Relaxed structures: amorphous In71Ga16Mg13 oxide

A learned potential made each cell by melting and quenching, and DFT then relaxed it at 0 K.

A cell of the glass, with its volume free (Ga7In29Mg5O59), relaxed in r2SCAN+rVV10:
100
Lattice="10.8165 0 0 0 10.8165 0 0 0 10.8165" pbc="T T T"
O 8.132 9.323 0.004
O 5.288 1.148 0.094
Mg 9.9 4.594 0.249
In 6.215 4.658 0.372
O 10.363 10.627 0.43
Mg 6.898 0.018 0.477
In 6.812 7.796 0.487
Ga 9.393 1.483 0.616
O 0.922 8.117 1.047
In 9.717 8.534 1.1
O 3.37 9.716 1.09
O 8.63 6.768 1.165
In 1.51 10.595 1.19
O 8.085 4.086 1.286
O 5.494 6.51 1.663
O 7.952 1.131 1.751
In 4.453 1.985 1.756
O 2.696 4.685 1.778
O 6.235 9.477 1.895
O 2.457 1.603 2.005
O 10.454 1.917 2.148
O 10.726 4.911 2.057
In 1.329 6.384 2.079
O 5.525 3.724 2.161
In 4.456 8.47 2.346
In 1.2 3.245 2.394
Mg 8.85 5.435 2.643
In 7.453 2.778 2.972
In 4.393 5.355 3.05
O 3.012 7.134 3.052
O 9.176 9.231 3.056
O 0.983 10.386 3.283
In 9.711 0.417 3.383
O 4.637 1.567 3.818
In 6.878 9.802 3.862
O 9.15 3.777 3.977
O 3.6 9.725 3.955
In 2.683 0.81 4.095
In 1.8 8.653 4.076
O 0.578 6.976 4.242
O 7.68 0.9 4.301
O 8.177 6.381 4.305
O 5.591 8.019 4.336
O 1.652 2.699 4.411
In 9.561 7.898 4.712
O 6.495 3.545 4.772
O 3.727 5.186 4.991
O 10.296 0.967 5.322
In 10.553 3.014 5.304
In 8.053 4.69 5.548
O 8.004 9.074 5.468
In 5.939 1.686 5.565
Ga 4.473 8.96 5.555
Mg 6.881 7.419 5.829
O 5.605 10.452 5.784
O 2.672 8.368 6.013
O 2.399 0.669 6.22
In 2.116 6.296 6.17
O 1.085 4.448 6.267
O 10.635 9.012 6.367
In 2.489 2.756 6.512
Ga 4.786 4.846 6.472
In 8.974 10.746 6.479
O 6.456 5.566 6.671
O 4.551 3.023 6.915
O 9.303 3.595 6.943
O 8.693 6.786 7.02
O 5.421 8.198 7.11
O 7.384 1.271 7.21
In 1.552 9.926 7.323
O 3.643 5.772 7.621
O 0.784 6.726 7.828
Ga 10.023 7.83 7.757
In 6.279 10.059 7.881
O 8.319 9.524 8.055
O 10.669 0.315 8.29
O 4.676 0.553 8.321
In 0.284 4.699 8.285
O 1.546 2.944 8.354
In 7.584 5.691 8.466
In 8.449 2.56 8.62
In 4.395 7.406 8.819
O 2.634 8.963 8.828
In 5.024 2.424 9.061
O 6.738 3.655 9.193
Ga 0.785 1.594 9.322
O 9.244 4.865 9.269
O 10.407 8.469 9.443
Ga 9.364 10.113 9.521
O 6.227 6.358 9.827
Mg 1.412 7.599 9.821
O 5.553 9.048 9.799
O 8.265 0.921 9.905
In 3.866 10.365 9.996
O 2.114 0.752 10.202
O 10.277 2.626 10.208
O 1.003 5.158 10.289
O 4.235 3.819 10.408
O 3.181 6.762 10.395
Ga 2.827 4.979 10.625

A cell of the glass, with its volume free (Ga6In30Mg6O60), relaxed in r2SCAN+rVV10:
102
Lattice="10.9965 0 0 0 10.9965 0 0 0 10.9965" pbc="T T T"
O 3.857 0.57 0.415
O 1.435 6.466 0.571
O 10.587 8.535 0.718
In 3.636 6.845 0.875
O 7.081 8.308 0.94
O 2.019 3.227 1.03
O 5.09 5.263 1.107
O 8.965 5.482 1.161
In 7.683 10.411 1.213
O 9.741 0.319 1.384
O 7.075 1.502 1.377
In 0.394 1.784 1.391
In 8.234 3.386 1.466
O 2.595 9.186 1.535
In 8.909 7.563 1.643
In 0.068 5.193 1.7
O 10.186 3.224 2.268
In 3.609 10.84 2.393
Mg 0.848 8.487 2.451
O 5.682 10.379 2.508
O 1.82 1.025 2.768
O 8.398 9.292 2.913
In 2.883 3.071 3.043
O 4.472 7.099 2.956
Ga 6.247 1.432 3.092
In 5.817 5.302 3.059
O 7.396 6.691 3.146
O 10.387 6.993 3.06
In 6.161 8.427 3.071
O 4.45 1.664 3.171
O 6.967 3.358 3.233
O 1.387 4.78 3.31
In 9.579 10.883 3.493
O 0.398 9.985 3.871
O 1.938 7.766 3.979
O 7.59 0.659 4.134
O 4.177 4.461 4.059
In 2.814 6.032 4.32
O 9.236 4.684 4.478
Ga 1.271 0.81 4.599
In 10.991 3.663 4.591
In 8.889 6.754 4.58
O 10.411 1.435 4.687
O 1.796 2.629 4.88
Ga 7.737 3.749 4.954
O 6.615 8.693 5.107
O 6.622 5.146 5.411
In 1.436 8.914 5.513
Ga 7.043 10.485 5.466
O 2.27 10.845 5.79
O 5.309 10.757 6.065
O 7.935 2.485 6.221
In 4.787 4.552 6.3
O 2.803 5.396 6.359
O 0.169 4.163 6.647
O 9.012 7.124 6.575
In 9.607 1.24 6.663
O 3.853 2.768 6.686
In 5.122 8.709 6.663
O 8.39 10.536 6.755
Mg 1.98 3.326 6.866
O 0.082 9.227 7.005
O 3.024 8.599 7.112
O 5.151 6.706 7.183
In 4.552 1.078 7.408
O 0.546 1.412 7.436
Mg 7.063 6.009 7.49
In 10.472 5.864 7.571
Mg 9.346 8.746 7.793
In 1.458 10.556 7.859
O 5.967 4.326 8.031
O 8.698 4.813 8.069
In 3.166 6.712 8.059
O 6.651 9.084 8.137
In 7.529 3.027 8.271
O 6.381 1.192 8.507
O 9.094 1.75 8.707
Ga 7.594 10.706 8.669
O 3.187 0.302 8.829
O 1.178 6.464 8.759
O 1.872 3.388 8.911
In 10.906 2.646 9.121
O 9.778 7.184 9.289
O 9.137 9.979 9.363
O 6.89 6.362 9.583
O 1.163 9.354 9.721
O 3.553 5.688 9.873
In 6.313 8.293 10.019
O 4.621 2.866 10.087
In 5.457 4.777 10.078
Mg 1.688 4.97 10.094
In 8.762 5.426 10.074
Ga 0.408 7.63 10.175
In 2.743 2.081 10.297
O 10.704 4.345 10.419
O 4.268 8.225 10.363
O 6.643 10.5 10.432
O 0.72 1.076 10.461
O 7.437 3.633 10.531
In 3.033 9.844 10.52
In 5.782 1.366 10.68
Mg 10.539 10.326 10.673

A cell of the glass, with its volume free (Ga7In29Mg5O59), relaxed in r2SCAN+rVV10:
100
Lattice="10.8191 0 0 0 10.8191 0 0 0 10.8191" pbc="T T T"
O 10.442 8.831 0.031
In 2.97 6.377 0.342
O 3.366 2.538 0.37
O 4.553 7.812 0.422
O 9.02 3.198 0.922
In 0.165 4.203 0.885
Mg 6.228 6.889 0.863
In 8.5 9.355 0.927
O 6.373 10.218 0.851
In 4.456 0.872 0.974
O 3.127 10.115 0.99
O 7.536 5.396 1.126
Mg 1.231 9.341 1.106
O 4.755 4.741 1.189
O 10.378 6.23 1.175
In 9.979 1.348 1.449
O 6.103 2.131 1.618
O 2.002 5.006 1.64
O 2.139 7.75 1.806
In 6.581 4.029 2.311
O 0.428 10.579 2.368
O 8.738 0.055 2.49
In 3.396 3.703 2.518
In 3.988 8.672 2.478
O 0.219 2.731 2.625
In 6.792 0.528 2.718
In 8.987 6.051 2.691
O 8.573 8.111 2.771
O 5.656 7.033 2.898
O 3.567 1.699 2.992
In 1.507 6.385 3.259
O 5.493 9.873 3.459
In 1.595 1.059 3.565
O 5.223 4.193 3.898
O 8.056 4.541 3.9
In 9.917 9.57 3.856
O 10.596 5.447 4.055
In 6.861 8.307 4.074
O 2.919 10.28 4.079
O 2.695 4.801 4.259
O 3.148 7.563 4.278
O 0.372 7.944 4.331
In 9.963 3.481 4.544
Mg 4.481 0.445 4.615
O 6.352 1.438 4.613
In 4.508 6.082 4.664
O 8.106 9.751 4.908
O 1.021 2.504 5.081
O 0.447 10.579 5.144
Ga 5.588 3.003 5.231
In 1.956 9.014 5.294
O 5.859 7.442 5.687
O 9.009 1.835 5.821
O 4.022 2.198 5.89
O 8.689 7.215 5.89
Mg 7.796 5.429 5.976
In 10.66 6.617 6.006
In 7.454 0.308 6.166
In 2.441 3.724 6.158
O 5.115 10.439 6.376
In 0.091 1.19 6.539
O 6.565 3.886 6.495
O 9.46 4.441 6.522
O 3.969 5.333 6.644
O 1.331 8.074 6.996
Ga 5.47 8.709 6.977
O 1.218 5.347 7.056
Mg 8.1 2.922 7.28
In 4.705 1.243 7.736
O 1.191 2.543 7.679
Ga 8.187 7.651 7.696
O 7.182 6.143 7.831
O 6.891 1.295 7.89
In 2.707 6.616 7.947
O 7.118 9.208 7.856
O 10.077 10.751 8.004
In 5.517 5.021 8.052
O 4.214 8.122 8.111
In 10.672 4.257 8.34
O 9.848 7.619 8.5
O 3.946 2.915 8.642
In 0.526 9.147 8.768
O 9.15 2.789 8.888
O 2.145 10.581 8.935
Ga 9.784 1.141 9.367
In 2.064 2.031 9.549
O 3.912 5.442 9.473
O 4.823 0.186 9.581
In 6.853 10.603 9.552
O 6.37 3.88 9.704
O 9.375 5.281 9.703
O 1.99 7.659 9.699
In 3.607 9.228 9.84
O 1.191 4.036 9.94
Ga 4.532 3.79 10.34
Ga 8.087 4.158 10.421
Ga 9.591 7.042 10.379
O 8.6 0.325 10.502
O 0.361 1.295 10.564
O 7.824 7.742 10.662

A cell of the glass, with its volume free (Ga7In29Mg5O59), relaxed in r2SCAN+rVV10:
100
Lattice="10.8026 0 0 0 10.8026 0 0 0 10.8026" pbc="T T T"
O 6.221 7.149 0.07
In 4.076 3.837 0.316
O 9.308 9.703 0.286
O 6.581 9.807 0.349
O 4.5 1.8 0.536
O 10.232 1.75 0.552
O 6.095 4.343 0.632
O 8.985 4.15 0.659
In 2.511 0.963 0.892
O 2.022 3.014 0.937
In 1.726 6.61 0.964
In 4.885 8.736 0.984
Ga 9.602 5.916 1.109
Mg 0.233 9.232 1.098
O 3.563 5.665 1.248
O 7.156 1.378 1.337
O 0.478 5.012 1.345
In 8.781 2.535 1.948
In 6.28 5.924 1.938
In 7.954 10.207 1.924
O 3.962 10.497 1.933
O 10.54 7.469 2.02
Mg 5.372 1.263 2.346
O 2.639 7.969 2.299
O 8.258 6.099 2.37
O 1.139 10.53 2.419
Ga 1.237 3.724 2.605
O 5.405 7.751 2.817
Ga 2.662 9.675 2.987
O 9.207 0.652 3.134
O 10.372 3.162 3.292
In 3.694 6.394 3.352
Ga 9.33 7.247 3.425
O 8.283 8.735 3.417
O 2.051 2.26 3.611
O 5.367 5.093 3.703
O 6.313 10.729 3.684
O 7.601 2.911 3.766
O 2.03 5.002 3.794
In 0.33 1.091 3.856
O 4.843 2.309 4.062
In 6.529 8.759 4.605
Ga 6.126 3.69 4.748
Mg 9.072 3.94 4.67
O 9.637 5.893 4.655
O 3.205 9.94 4.674
In 7.926 0.987 4.752
In 3.106 3.384 5.026
O 0.48 8.061 5.238
In 4.696 0.539 5.259
In 0.805 5.994 5.427
O 3.341 6.813 5.378
O 0.524 0.053 5.612
O 6.697 7.031 5.67
O 8.221 10.051 5.928
O 7.543 4.251 6.013
In 2.389 8.542 5.978
O 9.655 2.505 6.052
O 4.77 4.111 6.185
Mg 5.063 6.11 6.181
O 6.533 1.52 6.31
O 5.44 9.671 6.27
O 3.307 1.732 6.495
O 1.797 4.404 6.505
In 10.047 9.308 6.498
In 8.233 6.198 6.734
In 1.551 0.783 7.245
O 10.206 5.605 7.172
Mg 6.995 10.478 7.414
In 7.994 2.574 7.482
In 0.036 3.625 7.477
O 2.77 9.859 7.538
In 4.774 2.625 7.826
O 1.518 7.297 7.796
O 4.371 6.821 7.954
O 9.284 7.901 7.978
In 2.682 5.525 8.185
O 0.174 10.132 8.201
In 4.65 9.387 8.269
O 6.99 5.707 8.394
O 6.596 8.618 8.531
O 5.224 0.563 8.567
O 0.793 2.072 8.695
O 8.159 0.627 8.78
Ga 10.607 6.671 8.806
O 9.252 3.525 8.882
O 6.504 2.891 9.007
O 3.7 3.949 9.066
Ga 5.813 6.912 9.08
In 1.782 9.008 9.219
O 0.914 5.104 9.342
In 10.094 0.505 9.716
In 7.608 4.484 9.946
In 8.121 8.395 9.95
O 3.744 8.687 10.042
In 6.408 1.052 10.216
O 9.124 6.487 10.186
O 0.689 7.728 10.387
In 0.174 3.488 10.499
O 1.312 10.52 10.59

A cell of the glass, with its volume free (Ga6In30Mg6O60), relaxed in r2SCAN+rVV10:
102
Lattice="10.9107 0 0 0 10.9107 0 0 0 10.9107" pbc="T T T"
Mg 5.452 10.342 0.233
O 9.652 7.357 0.545
O 8.351 0.422 0.615
O 6.524 6.21 0.568
In 9.167 2.3 0.813
In 4.134 2.645 0.845
In 1.028 3.38 0.865
O 6.956 8.972 1.139
In 2.404 8.358 1.404
O 10.013 4.137 1.536
O 4.027 6.952 1.462
O 4.085 9.617 1.484
Mg 10.808 6.022 1.593
Ga 0.111 10.706 1.721
O 5.288 1.034 1.766
O 7.501 3.374 1.755
O 2.479 1.887 1.964
O 10.508 1.489 2.341
Mg 8.076 10.531 2.314
In 8.501 7.873 2.385
O 1.665 4.585 2.593
O 1.002 7.415 2.629
O 9.799 9.574 2.586
O 1.596 10.058 2.632
O 4.566 3.673 2.673
In 5.344 8.344 2.693
In 3.49 0.154 2.876
In 6.254 2.374 3.192
In 8.632 4.556 3.164
O 9.521 6.353 3.22
O 6.643 6.847 3.459
O 8.024 1.127 3.594
In 5.1 5.431 3.741
In 2.641 3.069 3.754
O 7.49 9.218 3.799
In 1.998 6.121 3.938
Mg 0.256 8.97 3.906
Ga 9.882 1.737 4.136
O 3.804 7.175 4.104
O 4.838 9.878 4.189
O 6.778 4.222 4.252
O 3.101 1.166 4.742
O 0.85 2.542 4.802
O 9.355 3.421 4.827
In 6.772 10.796 4.944
O 3.612 4.573 5.115
O 5.885 1.711 5.21
O 10.249 0.28 5.25
In 7.653 7.721 5.369
O 1.681 9.294 5.351
O 0.816 5.921 5.6
O 9.806 8.42 5.664
In 3.796 8.597 5.705
In 1.355 0.541 5.759
In 7.637 3.752 6.065
Mg 4.357 1.111 6.209
In 0.491 3.951 6.285
O 5.726 7.825 6.324
O 8.121 5.936 6.379
In 0.671 7.764 6.673
O 7.491 9.877 6.664
In 9.544 10.121 6.966
O 4.183 10.245 7.101
In 4.111 4.592 7.199
O 7.905 2.166 7.321
O 0.975 1.621 7.51
O 2.669 7.719 7.475
O 6.187 4.434 7.574
O 4.319 2.421 7.651
O 2.053 4.32 7.744
O 10.032 4.005 7.866
Ga 7.154 5.987 7.924
In 5.921 9.25 7.989
O 0.483 9.576 8.083
O 0.007 6.805 8.481
O 9.498 0.559 8.632
In 6.251 2.185 8.641
Ga 9.398 2.424 8.595
In 2.5 2.394 8.766
In 2.811 9.483 8.761
O 6.45 7.366 8.884
O 4.034 5.703 9.046
In 2.019 6.053 9.148
Ga 10.128 5.283 9.231
Mg 0.515 0.501 9.328
O 8.718 9.027 9.285
O 6.449 0.109 9.364
O 8.318 5.592 9.446
O 2.532 0.452 9.577
O 4.658 9.017 9.762
Ga 8.26 10.744 9.83
O 8.105 2.807 9.899
In 10.75 8.471 9.925
O 10.791 2.283 10.222
O 5.46 3.158 10.284
O 1.942 7.987 10.281
In 4.798 6.99 10.445
O 2.675 3.455 10.527
O 0.548 5.279 10.549
In 7.809 7.553 10.479
In 7.031 4.353 10.854
O 0.174 10.274 10.889

A cell of the glass, with its volume free (Ga7In29Mg5O59), relaxed in r2SCAN+rVV10:
100
Lattice="10.9266 0 0 0 10.9266 0 0 0 10.9266" pbc="T T T"
O 7.168 2.748 0.168
Ga 7.48 0.646 0.549
O 4.114 10.27 0.585
O 9.289 1.161 0.672
O 7.97 9.722 0.788
In 0.877 4.893 0.892
O 1.444 0.883 0.963
In 3.027 2.347 1.02
In 2.029 9.72 1.141
In 9.074 3.225 1.155
O 9.464 5.222 1.314
O 6.644 5.736 1.312
Ga 4.814 5.666 1.373
O 10.791 9.46 1.371
Ga 10.41 7.602 1.617
Ga 6.167 2.924 1.774
O 4.557 3.809 1.891
O 1.021 6.696 1.949
O 6.429 1.066 2.058
O 6.001 8.814 2.168
In 10.168 0.352 2.366
O 1.745 3.668 2.453
Ga 7.846 8.997 2.524
O 3.889 6.621 2.601
In 4.888 10.671 2.618
O 7.483 3.684 2.818
Mg 8.086 5.683 2.806
O 8.958 7.55 2.761
O 3.707 1.518 2.922
O 9.896 2.4 3.037
O 2.963 9.591 3.043
Mg 2.174 6.848 3.527
O 8.668 10.244 3.619
Mg 3.426 3.411 3.712
In 5.051 7.821 3.872
O 6.69 6.594 3.962
O 0.389 10.896 3.965
In 2.321 0.467 4.099
In 0.383 3.481 4.196
O 9.608 4.988 4.366
In 8.287 2.865 4.512
O 5.394 9.846 4.555
O 0.804 8.021 4.682
O 1.623 5.26 4.833
In 10.135 9.461 4.927
O 2.002 2.38 5.05
O 4.505 4.137 5.219
O 3.515 7.286 5.229
O 6.537 1.964 5.392
In 10.796 6.298 5.473
In 7.542 6.382 5.724
O 9.74 2.541 5.943
O 9.205 7.71 5.939
In 2.345 8.81 5.958
O 2.915 10.776 6.021
In 6.056 0.048 6.108
O 7.481 4.378 6.101
Ga 5.815 3.437 6.284
In 3.192 5.361 6.262
O 0.053 10.387 6.644
O 8.014 10.419 6.736
O 6.685 7.776 6.99
In 2.15 1.623 7.062
O 10.755 5.235 7.326
Ga 8.239 8.702 7.346
In 9.582 0.867 7.388
In 9.005 3.9 7.544
O 2.717 3.664 7.642
O 5.078 0.89 7.715
O 1.551 7.888 7.661
O 3.972 6.115 8.023
O 0.322 2.221 8.13
O 5.714 3.749 8.112
O 8.295 2.161 8.386
Mg 5.52 7.311 8.449
In 0.787 9.679 8.518
O 9.58 8.574 8.554
O 2.148 0.423 8.848
In 0.994 4.079 8.81
O 8.642 5.433 8.917
In 10.349 6.714 8.9
In 6.369 2.024 9.13
O 4.413 8.802 9.18
In 4.049 4.189 9.332
In 4.121 0.033 9.433
O 10.181 10.848 9.377
In 2.813 7.291 9.459
O 1.117 5.939 9.818
O 6.842 7.6 9.842
O 6.462 0.062 10.02
In 0.3 1.453 10.219
O 4.43 2.143 10.246
O 1.61 8.78 10.279
O 2.307 3.726 10.538
Mg 9.479 9.366 10.502
O 10.655 3.438 10.602
O 4.17 5.938 10.589
In 7.977 6.122 10.754
O 9.676 7.43 10.846
In 5.878 9.029 10.91
